Relaxed structures from a DFT study of SiH3 adsorbed on Si-terminated TaSi2(10-12) precovered with 9.2 Cl per nm²

They can include metastable forms and reference structures, such as a clean host or a free molecule. Learned potentials proposed many of the starting structures, and made any amorphous part.

A slab (Cl14Si60Ta27), relaxed in rev-vdW-DF2 with the first 45 atoms held:
101
Lattice="14.3049 0 0 -4.6427 10.6756 0 0 0 25" pbc="T T F"
Si 10.787 1.638 6
Si 6.519 2.264 6.038
Si -0.298 5.197 6
Si 9.74 5.822 6.038
Si 2.923 8.755 6
Si -1.344 9.381 6.038
Si 13.721 0.529 6.488
Si 2.636 4.087 6.488
Si 5.857 7.646 6.488
Ta 8.317 0.564 6.88
Si 4.068 1.101 6.86
Ta 11.538 4.123 6.88
Si 7.289 4.66 6.86
Ta 0.454 7.681 6.88
Si 10.509 8.218 6.86
Ta 0.257 3.004 7.31
Ta 3.478 6.563 7.31
Ta 6.698 10.121 7.31
Ta 1.67 0.107 7.74
Ta 4.891 3.665 7.74
Ta 8.112 7.224 7.74
Si 9.069 3.049 7.759
Si -2.015 6.607 7.759
Si 1.205 10.166 7.759
Si 12.182 1.921 8.132
Si 1.098 5.48 8.132
Si 4.319 9.038 8.132
Si 6.761 2.045 8.581
Si 2.493 2.671 8.62
Si 9.981 5.604 8.581
Si 5.714 6.229 8.62
Si -1.103 9.162 8.581
Si 8.935 9.788 8.62
Si 9.695 0.936 9.069
Si -1.389 4.494 9.069
Si 1.831 8.053 9.069
Si 0.042 1.508 9.442
Si 3.263 5.067 9.442
Si 6.483 8.625 9.442
Ta 4.291 0.971 9.461
Ta 7.512 4.53 9.461
Ta 10.733 8.088 9.461
Ta 10.536 3.411 9.891
Ta -0.548 6.97 9.891
Ta 2.672 10.528 9.891
Ta 11.943 0.515 10.303
Si 5.054 3.438 10.305
Ta 0.854 4.067 10.296
Si 8.265 7.022 10.312
Ta 4.089 7.61 10.32
Si -2.781 10.573 10.338
Si 8.183 2.309 10.686
Si 11.35 5.879 10.68
Si 0.312 9.435 10.689
Si 2.704 2.437 11.12
Si 4.901 10.207 11.146
Si 1.7 6.648 11.207
Si 9.149 9.595 11.236
Si 12.802 3.066 11.334
Si 5.888 5.986 11.263
Si 5.711 1.338 11.695
Si 8.892 4.933 11.694
Si -2.219 8.504 11.769
Ta 6.732 8.56 11.935
Ta 0.362 1.413 12.025
Ta 3.488 4.892 11.985
Si -0.855 5.464 12.033
Si 10.346 1.998 12.147
Si 2.462 9.047 12.177
Ta 6.545 3.755 12.396
Ta 9.744 7.363 12.388
Ta 3.39 0.221 12.456
Ta 7.989 0.867 12.822
Ta 0.062 7.986 12.796
Si 11.916 0.37 12.945
Ta 11.106 4.48 12.852
Si 4.446 7.849 12.88
Si 4.158 2.662 13.187
Si 1.159 5.281 13.156
Si 7.374 6.35 13.251
Si -3.676 9.942 13.262
Si 8.762 3.256 13.614
Si -2.251 6.771 13.638
Si 1.77 3.027 13.672
Si 1.065 10.304 13.697
Si 5.238 9.93 13.809
Si 13.438 1.601 14.246
Cl 4.049 6.163 14.186
Cl 9.423 8.636 14.625
Cl 5.567 3.239 14.807
Cl 12.614 3.561 14.798
Cl -2.092 10.252 14.844
Cl 1.019 6.863 14.859
Cl 9.716 4.578 15.066
Cl 8.407 1.671 15.257
Cl 7.071 6.405 15.336
Cl -2.179 6.953 15.739
Cl 1.942 3.13 15.786
Cl 5.529 9.528 15.843
Cl 1.166 10.237 15.795
Cl 13.615 0.866 16.171

A slab (Cl14Si60Ta27), relaxed in rev-vdW-DF2 with the first 45 atoms held:
101
Lattice="14.3049 0 0 -4.6427 10.6756 0 0 0 25" pbc="T T F"
Si 10.787 1.638 6
Si 6.519 2.264 6.038
Si -0.298 5.197 6
Si 9.74 5.822 6.038
Si 2.923 8.755 6
Si -1.344 9.381 6.038
Si 13.721 0.529 6.488
Si 2.636 4.087 6.488
Si 5.857 7.646 6.488
Ta 8.317 0.564 6.88
Si 4.068 1.101 6.86
Ta 11.538 4.123 6.88
Si 7.289 4.66 6.86
Ta 0.454 7.681 6.88
Si 10.509 8.218 6.86
Ta 0.257 3.004 7.31
Ta 3.478 6.563 7.31
Ta 6.698 10.121 7.31
Ta 1.67 0.107 7.74
Ta 4.891 3.665 7.74
Ta 8.112 7.224 7.74
Si 9.069 3.049 7.759
Si -2.015 6.607 7.759
Si 1.205 10.166 7.759
Si 12.182 1.921 8.132
Si 1.098 5.48 8.132
Si 4.319 9.038 8.132
Si 6.761 2.045 8.581
Si 2.493 2.671 8.62
Si 9.981 5.604 8.581
Si 5.714 6.229 8.62
Si -1.103 9.162 8.581
Si 8.935 9.788 8.62
Si 9.695 0.936 9.069
Si -1.389 4.494 9.069
Si 1.831 8.053 9.069
Si 0.042 1.508 9.442
Si 3.263 5.067 9.442
Si 6.483 8.625 9.442
Ta 4.291 0.971 9.461
Ta 7.512 4.53 9.461
Ta 10.733 8.088 9.461
Ta 10.536 3.411 9.891
Ta -0.548 6.97 9.891
Ta 2.672 10.528 9.891
Ta 0.857 4.05 10.241
Ta 11.955 0.511 10.305
Si 5.061 3.474 10.315
Ta 4.096 7.617 10.311
Si 8.289 7.009 10.361
Si -2.798 10.575 10.356
Si 8.183 2.324 10.683
Si 11.386 5.867 10.687
Si 0.289 9.437 10.68
Si 2.739 2.473 11.107
Si 4.919 10.205 11.133
Si 9.139 9.531 11.23
Si 12.769 3.066 11.323
Si 5.895 5.996 11.27
Si 1.685 6.619 11.254
Si 8.869 4.875 11.646
Si 5.664 1.358 11.681
Si -2.201 8.492 11.778
Ta 3.496 4.911 11.957
Ta 6.72 8.542 11.954
Si 2.447 9.009 12.043
Ta 0.329 1.423 12.082
Si 10.34 1.968 12.145
Si -0.8 5.456 12.151
Ta 6.575 3.738 12.428
Ta 3.279 0.314 12.537
Ta 9.737 7.272 12.585
Ta 7.929 0.805 12.751
Si 1.11 4.295 12.815
Ta 11.081 4.521 12.822
Si 11.943 0.343 12.922
Si 4.419 7.926 12.906
Ta 0.119 8.008 12.856
Si 4.231 2.75 13.202
Si 7.286 6.3 13.302
Si -3.742 9.877 13.256
Si 0.959 10.347 13.457
Si 8.839 3.073 13.693
Si -2.113 6.796 13.693
Si 5.227 10.046 13.835
Si 1.928 2.379 13.939
Cl 3.804 6.221 14.128
Si 13.318 1.66 14.292
Cl 9.686 5.625 14.622
Cl 9.308 8.753 14.686
Cl 5.59 3.363 14.859
Cl 12.371 3.554 14.862
Cl -2.112 10.114 14.887
Cl 1.006 7.592 14.991
Cl 6.816 0.339 15.095
Cl 6.781 6.511 15.345
Cl 9.082 2.772 15.768
Cl -2.041 6.878 15.789
Cl 5.516 9.739 15.883
Cl 1.948 2.744 15.981
Cl 13.419 0.891 16.212

A slab (Cl14Si60Ta27), relaxed in rev-vdW-DF2 with the first 45 atoms held:
101
Lattice="14.3049 0 0 -4.6427 10.6756 0 0 0 25" pbc="T T F"
Si 10.787 1.638 6
Si 6.519 2.264 6.038
Si -0.298 5.197 6
Si 9.74 5.822 6.038
Si 2.923 8.755 6
Si -1.344 9.381 6.038
Si 13.721 0.529 6.488
Si 2.636 4.087 6.488
Si 5.857 7.646 6.488
Ta 8.317 0.564 6.88
Si 4.068 1.101 6.86
Ta 11.538 4.123 6.88
Si 7.289 4.66 6.86
Ta 0.454 7.681 6.88
Si 10.509 8.218 6.86
Ta 0.257 3.004 7.31
Ta 3.478 6.563 7.31
Ta 6.698 10.121 7.31
Ta 1.67 0.107 7.74
Ta 4.891 3.665 7.74
Ta 8.112 7.224 7.74
Si 9.069 3.049 7.759
Si -2.015 6.607 7.759
Si 1.205 10.166 7.759
Si 12.182 1.921 8.132
Si 1.098 5.48 8.132
Si 4.319 9.038 8.132
Si 6.761 2.045 8.581
Si 2.493 2.671 8.62
Si 9.981 5.604 8.581
Si 5.714 6.229 8.62
Si -1.103 9.162 8.581
Si 8.935 9.788 8.62
Si 9.695 0.936 9.069
Si -1.389 4.494 9.069
Si 1.831 8.053 9.069
Si 0.042 1.508 9.442
Si 3.263 5.067 9.442
Si 6.483 8.625 9.442
Ta 4.291 0.971 9.461
Ta 7.512 4.53 9.461
Ta 10.733 8.088 9.461
Ta 10.536 3.411 9.891
Ta -0.548 6.97 9.891
Ta 2.672 10.528 9.891
Ta 0.859 4.052 10.239
Ta 11.944 0.516 10.306
Si 5.057 3.461 10.303
Si 8.269 7.022 10.315
Ta 4.088 7.617 10.306
Si -2.789 10.58 10.353
Si 8.184 2.305 10.684
Si 11.39 5.872 10.685
Si 0.307 9.441 10.704
Si 2.737 2.466 11.106
Si 4.902 10.198 11.14
Si 9.13 9.579 11.223
Si 12.773 3.056 11.325
Si 5.897 6.003 11.259
Si 1.676 6.624 11.257
Si 5.693 1.345 11.726
Si 8.912 4.924 11.674
Si -2.169 8.499 11.753
Ta 6.721 8.549 11.941
Ta 3.497 4.911 11.957
Ta 0.365 1.427 12.067
Si 10.345 2.007 12.146
Si -0.803 5.48 12.144
Si 2.449 9.083 12.159
Ta 6.565 3.767 12.383
Ta 9.759 7.355 12.388
Ta 3.323 0.29 12.508
Ta 7.99 0.863 12.814
Si 1.1 4.276 12.806
Si 11.869 0.339 12.946
Ta 11.115 4.484 12.858
Si 4.408 7.831 12.86
Ta 0.106 8.004 12.876
Si 4.234 2.739 13.18
Si 7.364 6.328 13.238
Si -3.73 9.856 13.231
Si 8.776 3.254 13.614
Si -2.238 6.777 13.688
Si 1.012 10.39 13.7
Si 5.195 9.904 13.811
Si 1.957 2.365 13.93
Cl 3.851 6.192 14.159
Si 13.365 1.543 14.277
Cl 9.359 8.584 14.625
Cl 5.61 3.305 14.819
Cl 12.572 3.515 14.825
Cl -2.123 10.061 14.833
Cl 9.693 4.631 15.049
Cl 0.897 7.337 14.965
Cl 8.467 1.706 15.248
Cl 6.973 6.41 15.306
Cl -2.257 6.84 15.791
Cl 5.469 9.508 15.847
Cl 1.051 10.62 15.784
Cl 1.958 2.714 15.975
Cl 13.458 0.767 16.195

A slab (Cl14Si60Ta27), relaxed in rev-vdW-DF2 with the first 45 atoms held:
101
Lattice="14.3049 0 0 -4.6427 10.6756 0 0 0 25" pbc="T T F"
Si 10.787 1.638 6
Si 6.519 2.264 6.038
Si -0.298 5.197 6
Si 9.74 5.822 6.038
Si 2.923 8.755 6
Si -1.344 9.381 6.038
Si 13.721 0.529 6.488
Si 2.636 4.087 6.488
Si 5.857 7.646 6.488
Ta 8.317 0.564 6.88
Si 4.068 1.101 6.86
Ta 11.538 4.123 6.88
Si 7.289 4.66 6.86
Ta 0.454 7.681 6.88
Si 10.509 8.218 6.86
Ta 0.257 3.004 7.31
Ta 3.478 6.563 7.31
Ta 6.698 10.121 7.31
Ta 1.67 0.107 7.74
Ta 4.891 3.665 7.74
Ta 8.112 7.224 7.74
Si 9.069 3.049 7.759
Si -2.015 6.607 7.759
Si 1.205 10.166 7.759
Si 12.182 1.921 8.132
Si 1.098 5.48 8.132
Si 4.319 9.038 8.132
Si 6.761 2.045 8.581
Si 2.493 2.671 8.62
Si 9.981 5.604 8.581
Si 5.714 6.229 8.62
Si -1.103 9.162 8.581
Si 8.935 9.788 8.62
Si 9.695 0.936 9.069
Si -1.389 4.494 9.069
Si 1.831 8.053 9.069
Si 0.042 1.508 9.442
Si 3.263 5.067 9.442
Si 6.483 8.625 9.442
Ta 4.291 0.971 9.461
Ta 7.512 4.53 9.461
Ta 10.733 8.088 9.461
Ta 10.536 3.411 9.891
Ta -0.548 6.97 9.891
Ta 2.672 10.528 9.891
Ta 0.857 4.049 10.242
Ta 11.955 0.511 10.305
Si 5.061 3.475 10.315
Ta 4.096 7.617 10.311
Si 8.289 7.009 10.361
Si -2.798 10.575 10.356
Si 8.182 2.324 10.683
Si 11.385 5.867 10.687
Si 0.289 9.437 10.68
Si 2.74 2.473 11.107
Si 4.919 10.205 11.133
Si 9.139 9.532 11.23
Si 12.768 3.066 11.324
Si 5.895 5.996 11.27
Si 1.685 6.619 11.254
Si 8.869 4.875 11.646
Si 5.664 1.358 11.68
Si -2.2 8.493 11.778
Ta 3.496 4.911 11.957
Ta 6.72 8.542 11.954
Si 2.448 9.009 12.044
Ta 0.329 1.424 12.082
Si 10.34 1.968 12.145
Si -0.801 5.458 12.15
Ta 6.575 3.738 12.428
Ta 3.279 0.314 12.537
Ta 9.738 7.273 12.585
Ta 7.928 0.805 12.75
Si 1.109 4.297 12.815
Ta 11.08 4.521 12.822
Si 11.941 0.343 12.922
Si 4.42 7.922 12.905
Ta 0.12 8.008 12.856
Si 4.232 2.75 13.203
Si 7.286 6.3 13.302
Si -3.742 9.877 13.256
Si 0.959 10.348 13.456
Si 8.839 3.073 13.693
Si -2.113 6.796 13.693
Si 5.224 10.044 13.834
Si 1.93 2.381 13.937
Cl 3.802 6.222 14.13
Si 13.318 1.659 14.292
Cl 9.686 5.624 14.622
Cl 9.309 8.754 14.687
Cl 5.592 3.363 14.86
Cl 12.371 3.554 14.861
Cl -2.112 10.114 14.887
Cl 1.005 7.599 14.993
Cl 6.816 0.338 15.095
Cl 6.782 6.512 15.346
Cl 9.085 2.77 15.767
Cl -2.039 6.875 15.79
Cl 5.51 9.735 15.882
Cl 1.946 2.748 15.979
Cl 13.421 0.89 16.212

A slab (Cl14H3Si61Ta27), relaxed in rev-vdW-DF2 with the first 45 atoms held:
105
Lattice="14.3049 0 0 -4.6427 10.6756 0 0 0 25" pbc="T T F"
Si 10.787 1.638 6
Si 6.519 2.264 6.038
Si -0.298 5.197 6
Si 9.74 5.822 6.038
Si 2.923 8.755 6
Si -1.344 9.381 6.038
Si 13.721 0.529 6.488
Si 2.636 4.087 6.488
Si 5.857 7.646 6.488
Ta 8.317 0.564 6.88
Si 4.068 1.101 6.86
Ta 11.538 4.123 6.88
Si 7.289 4.66 6.86
Ta 0.454 7.681 6.88
Si 10.509 8.218 6.86
Ta 0.257 3.004 7.31
Ta 3.478 6.563 7.31
Ta 6.698 10.121 7.31
Ta 1.67 0.107 7.74
Ta 4.891 3.665 7.74
Ta 8.112 7.224 7.74
Si 9.069 3.049 7.759
Si -2.015 6.607 7.759
Si 1.205 10.166 7.759
Si 12.182 1.921 8.132
Si 1.098 5.48 8.132
Si 4.319 9.038 8.132
Si 6.761 2.045 8.581
Si 2.493 2.671 8.62
Si 9.981 5.604 8.581
Si 5.714 6.229 8.62
Si -1.103 9.162 8.581
Si 8.935 9.788 8.62
Si 9.695 0.936 9.069
Si -1.389 4.494 9.069
Si 1.831 8.053 9.069
Si 0.042 1.508 9.442
Si 3.263 5.067 9.442
Si 6.483 8.625 9.442
Ta 4.291 0.971 9.461
Ta 7.512 4.53 9.461
Ta 10.733 8.088 9.461
Ta 10.536 3.411 9.891
Ta -0.548 6.97 9.891
Ta 2.672 10.528 9.891
Ta 11.948 0.513 10.317
Si 5.057 3.446 10.31
Ta 0.863 4.058 10.318
Si 8.279 7.029 10.325
Ta 4.086 7.616 10.319
Si -2.766 10.576 10.341
Si 8.187 2.311 10.671
Si 11.347 5.877 10.694
Si 0.308 9.426 10.674
Si 4.91 10.207 11.139
Si 2.738 2.419 11.214
Si 1.707 6.667 11.158
Si 12.792 3.056 11.325
Si 5.889 5.989 11.266
Si 9.145 9.6 11.251
Si 8.898 4.934 11.695
Si -2.234 8.461 11.651
Si 5.67 1.345 11.763
Ta 6.734 8.555 11.939
Ta 0.397 1.467 11.99
Ta 3.457 4.91 12.013
Si -0.878 5.459 12.05
Si 10.368 1.978 12.128
Si 2.455 9.004 12.114
Ta 6.579 3.756 12.383
Ta 9.774 7.351 12.427
Ta 3.392 0.108 12.536
Ta 7.998 0.885 12.789
Ta 11.101 4.441 12.848
Ta -0.006 8.072 12.831
Si 4.453 7.851 12.875
Si 11.869 0.296 12.997
Si 4.249 2.823 13.222
Si 1.164 5.601 13.185
Si -3.775 9.929 13.206
Si 7.394 6.377 13.266
Si 1.484 3.337 13.533
Si 8.808 3.246 13.591
Si -2.25 6.707 13.682
Si 1.255 10.301 13.714
Si 5.18 9.906 13.819
Si 13.434 1.533 14.2
Cl 4.053 6.189 14.197
H 9.466 7.308 14.345
Cl -1.431 9.202 14.634
Cl 3.441 1.445 14.743
Cl 12.451 3.381 14.811
Cl 5.78 3.494 14.82
Cl 1.07 6.964 14.91
Si 9.497 8.796 14.951
Cl 9.669 4.606 15.056
Cl 8.484 1.696 15.225
H 8.066 9.042 15.226
Cl 7.024 6.425 15.35
Cl 1.493 3.673 15.67
Cl -2.084 6.455 15.799
Cl 1.428 10.186 15.808
Cl 5.409 9.508 15.869
Cl 13.851 0.896 16.156
H 10.314 8.545 16.166

A slab (Cl14H3Si61Ta27), relaxed in rev-vdW-DF2 with the first 45 atoms held:
105
Lattice="14.3049 0 0 -4.6427 10.6756 0 0 0 25" pbc="T T F"
Si 10.787 1.638 6
Si 6.519 2.264 6.038
Si -0.298 5.197 6
Si 9.74 5.822 6.038
Si 2.923 8.755 6
Si -1.344 9.381 6.038
Si 13.721 0.529 6.488
Si 2.636 4.087 6.488
Si 5.857 7.646 6.488
Ta 8.317 0.564 6.88
Si 4.068 1.101 6.86
Ta 11.538 4.123 6.88
Si 7.289 4.66 6.86
Ta 0.454 7.681 6.88
Si 10.509 8.218 6.86
Ta 0.257 3.004 7.31
Ta 3.478 6.563 7.31
Ta 6.698 10.121 7.31
Ta 1.67 0.107 7.74
Ta 4.891 3.665 7.74
Ta 8.112 7.224 7.74
Si 9.069 3.049 7.759
Si -2.015 6.607 7.759
Si 1.205 10.166 7.759
Si 12.182 1.921 8.132
Si 1.098 5.48 8.132
Si 4.319 9.038 8.132
Si 6.761 2.045 8.581
Si 2.493 2.671 8.62
Si 9.981 5.604 8.581
Si 5.714 6.229 8.62
Si -1.103 9.162 8.581
Si 8.935 9.788 8.62
Si 9.695 0.936 9.069
Si -1.389 4.494 9.069
Si 1.831 8.053 9.069
Si 0.042 1.508 9.442
Si 3.263 5.067 9.442
Si 6.483 8.625 9.442
Ta 4.291 0.971 9.461
Ta 7.512 4.53 9.461
Ta 10.733 8.088 9.461
Ta 10.536 3.411 9.891
Ta -0.548 6.97 9.891
Ta 2.672 10.528 9.891
Ta 11.95 0.525 10.281
Si 5.055 3.442 10.304
Ta 0.853 4.069 10.287
Si 8.259 7.04 10.304
Si -2.792 10.571 10.33
Ta 4.086 7.639 10.354
Si 8.186 2.293 10.71
Si 11.352 5.879 10.674
Si 0.311 9.446 10.691
Si 2.699 2.432 11.112
Si 1.711 6.655 11.207
Si 9.151 9.615 11.231
Si 12.79 3.059 11.329
Si 5.86 5.984 11.263
Si 4.908 10.202 11.258
Si 8.907 4.946 11.643
Si 5.721 1.327 11.721
Si -2.224 8.512 11.766
Ta 6.769 8.53 11.925
Ta 0.349 1.41 12.002
Ta 3.466 4.866 11.979
Si -0.864 5.453 12.028
Si 10.346 1.976 12.148
Si 2.478 9.017 12.14
Ta 3.371 0.223 12.435
Ta 6.543 3.761 12.398
Ta 9.735 7.366 12.375
Ta 11.096 4.486 12.848
Ta 0.057 7.985 12.79
Si 11.805 0.252 12.948
Ta 7.966 0.862 12.905
Si 4.535 7.994 13.039
Si 1.148 5.272 13.128
Si 4.15 2.66 13.184
Si 7.341 6.305 13.241
Si -3.694 9.945 13.254
Si 8.771 3.352 13.606
Si -2.247 6.777 13.611
Si 1.761 3.011 13.662
Si 1.036 10.303 13.689
Cl 4.031 6.084 14.121
Si 13.381 1.553 14.193
Cl 9.399 8.623 14.602
Si 4.169 9.684 14.651
Cl 5.558 3.27 14.794
Cl 12.493 3.482 14.793
Cl 0.989 6.801 14.829
Cl -2.139 10.271 14.824
Cl 9.703 4.797 15.03
Cl 8.459 1.913 15.279
Cl 6.983 6.517 15.315
Cl -2.162 7.005 15.706
Cl 6.027 10.069 15.672
Cl 1.938 3.171 15.77
Cl 0.876 10.614 15.783
Cl 13.689 0.882 16.126
Si 3.428 8.73 16.711
H 2.075 8.13 16.81
H 4.455 7.687 17.012
H 3.549 9.854 17.684

A slab (Cl14H3Si61Ta27), relaxed in rev-vdW-DF2 with the first 45 atoms held:
105
Lattice="14.3049 0 0 -4.6427 10.6756 0 0 0 25" pbc="T T F"
Si 10.787 1.638 6
Si 6.519 2.264 6.038
Si -0.298 5.197 6
Si 9.74 5.822 6.038
Si 2.923 8.755 6
Si -1.344 9.381 6.038
Si 13.721 0.529 6.488
Si 2.636 4.087 6.488
Si 5.857 7.646 6.488
Ta 8.317 0.564 6.88
Si 4.068 1.101 6.86
Ta 11.538 4.123 6.88
Si 7.289 4.66 6.86
Ta 0.454 7.681 6.88
Si 10.509 8.218 6.86
Ta 0.257 3.004 7.31
Ta 3.478 6.563 7.31
Ta 6.698 10.121 7.31
Ta 1.67 0.107 7.74
Ta 4.891 3.665 7.74
Ta 8.112 7.224 7.74
Si 9.069 3.049 7.759
Si -2.015 6.607 7.759
Si 1.205 10.166 7.759
Si 12.182 1.921 8.132
Si 1.098 5.48 8.132
Si 4.319 9.038 8.132
Si 6.761 2.045 8.581
Si 2.493 2.671 8.62
Si 9.981 5.604 8.581
Si 5.714 6.229 8.62
Si -1.103 9.162 8.581
Si 8.935 9.788 8.62
Si 9.695 0.936 9.069
Si -1.389 4.494 9.069
Si 1.831 8.053 9.069
Si 0.042 1.508 9.442
Si 3.263 5.067 9.442
Si 6.483 8.625 9.442
Ta 4.291 0.971 9.461
Ta 7.512 4.53 9.461
Ta 10.733 8.088 9.461
Ta 10.536 3.411 9.891
Ta -0.548 6.97 9.891
Ta 2.672 10.528 9.891
Ta 11.942 0.506 10.253
Si 5.052 3.436 10.309
Ta 0.849 4.07 10.3
Si 8.269 7.003 10.323
Ta 4.087 7.605 10.319
Si -2.788 10.586 10.338
Si 8.202 2.318 10.676
Si 11.347 5.881 10.7
Si 0.304 9.429 10.695
Si 2.684 2.414 11.113
Si 4.921 10.209 11.127
Si 1.707 6.688 11.204
Si 9.139 9.573 11.234
Si 12.798 3.089 11.321
Si 5.892 5.967 11.259
Si 5.714 1.335 11.669
Si 8.911 4.902 11.719
Si -2.241 8.482 11.678
Ta 3.456 4.878 12.001
Si -0.846 5.492 12.043
Ta 6.738 8.529 11.952
Ta 0.277 1.409 12.098
Si 10.41 1.97 12.2
Si 2.477 9.022 12.18
Ta 6.556 3.735 12.401
Ta 9.748 7.333 12.439
Ta 3.372 0.203 12.475
Si 12.084 0.275 12.815
Ta 7.998 0.89 12.788
Ta 11.149 4.463 12.868
Si 4.456 7.798 12.867
Ta -0.023 8.1 12.859
Si 4.209 2.622 13.186
Si 1.185 5.446 13.158
Si -3.76 9.861 13.207
Si 7.387 6.316 13.269
Si 1.897 3.041 13.621
Si 8.803 3.219 13.618
Si -2.258 6.766 13.695
Si 5.219 9.939 13.734
Si 1.193 10.358 13.708
Cl 4.073 6.135 14.192
H 9.401 7.263 14.361
Si -0.76 1.748 14.547
Cl -1.524 9.588 14.648
Cl 5.583 3.217 14.809
Cl -1.274 3.877 14.785
Cl 1.044 6.895 14.88
Si 9.459 8.759 14.943
Cl 9.849 4.437 15.103
H 8.05 9.132 15.215
Cl 8.36 1.645 15.252
Cl 7.076 6.258 15.365
Cl 11.724 1.226 15.562
Cl 2.124 3.633 15.68
Cl 5.213 9.274 15.738
Cl -2.147 6.724 15.828
Cl 1.316 10.239 15.804
Cl 0.425 1.041 16.146
H 10.241 8.53 16.178

A slab (Cl14H3Si61Ta27), relaxed in rev-vdW-DF2 with the first 45 atoms held:
105
Lattice="14.3049 0 0 -4.6427 10.6756 0 0 0 25" pbc="T T F"
Si 10.787 1.638 6
Si 6.519 2.264 6.038
Si -0.298 5.197 6
Si 9.74 5.822 6.038
Si 2.923 8.755 6
Si -1.344 9.381 6.038
Si 13.721 0.529 6.488
Si 2.636 4.087 6.488
Si 5.857 7.646 6.488
Ta 8.317 0.564 6.88
Si 4.068 1.101 6.86
Ta 11.538 4.123 6.88
Si 7.289 4.66 6.86
Ta 0.454 7.681 6.88
Si 10.509 8.218 6.86
Ta 0.257 3.004 7.31
Ta 3.478 6.563 7.31
Ta 6.698 10.121 7.31
Ta 1.67 0.107 7.74
Ta 4.891 3.665 7.74
Ta 8.112 7.224 7.74
Si 9.069 3.049 7.759
Si -2.015 6.607 7.759
Si 1.205 10.166 7.759
Si 12.182 1.921 8.132
Si 1.098 5.48 8.132
Si 4.319 9.038 8.132
Si 6.761 2.045 8.581
Si 2.493 2.671 8.62
Si 9.981 5.604 8.581
Si 5.714 6.229 8.62
Si -1.103 9.162 8.581
Si 8.935 9.788 8.62
Si 9.695 0.936 9.069
Si -1.389 4.494 9.069
Si 1.831 8.053 9.069
Si 0.042 1.508 9.442
Si 3.263 5.067 9.442
Si 6.483 8.625 9.442
Ta 4.291 0.971 9.461
Ta 7.512 4.53 9.461
Ta 10.733 8.088 9.461
Ta 10.536 3.411 9.891
Ta -0.548 6.97 9.891
Ta 2.672 10.528 9.891
Ta 11.95 0.509 10.291
Si 5.04 3.481 10.335
Ta 0.867 4.089 10.264
Si 8.267 7.019 10.311
Ta 4.088 7.618 10.311
Si -2.802 10.556 10.308
Si 8.185 2.297 10.688
Si 11.389 5.876 10.683
Si 0.306 9.424 10.674
Si 4.911 10.233 11.143
Si 2.676 2.426 11.193
Si 1.686 6.669 11.241
Si 9.153 9.555 11.202
Si 12.779 3.075 11.291
Si 5.882 6.001 11.289
Si 5.719 1.378 11.737
Si 8.89 4.931 11.707
Si -2.187 8.475 11.783
Ta 6.745 8.586 11.929
Ta 0.269 1.348 11.971
Ta 3.421 4.947 11.991
Si 10.371 1.989 12.131
Si -0.727 5.429 12.142
Si 2.463 9.091 12.112
Ta 3.374 0.192 12.356
Ta 9.769 7.356 12.376
Ta 6.537 3.771 12.472
Ta 8.027 0.86 12.839
Si 1.123 3.628 12.8
Ta 11.131 4.497 12.842
Si 11.988 0.408 12.926
Ta 0.133 8.046 12.888
Si 4.437 7.952 12.869
Si 4.012 2.743 13.244
Si 7.4 6.43 13.236
Si -3.654 9.942 13.228
Si 8.85 3.241 13.603
Si -2.224 6.773 13.646
Si 1.011 10.471 13.627
Si 1.116 5.63 13.831
Si 5.33 10.002 13.825
Si 13.568 1.66 14.238
Cl 3.979 6.283 14.193
Cl 9.45 8.686 14.594
Cl 12.46 3.455 14.846
Cl -2.085 10.326 14.782
Cl 6.216 3.796 14.857
Cl 9.663 4.735 15.014
Cl 3.255 2.81 15.219
Cl 0.916 8.096 15.195
Cl 8.672 1.748 15.254
Cl 7.084 6.716 15.293
Cl 5.669 0.504 15.596
Cl -2.258 6.993 15.739
Cl 5.609 9.639 15.869
Cl -0.41 0.979 16.161
Si 1.107 5.161 16.185
H 0.899 3.697 16.364
H 2.43 5.566 16.741
H 0.012 5.887 16.873
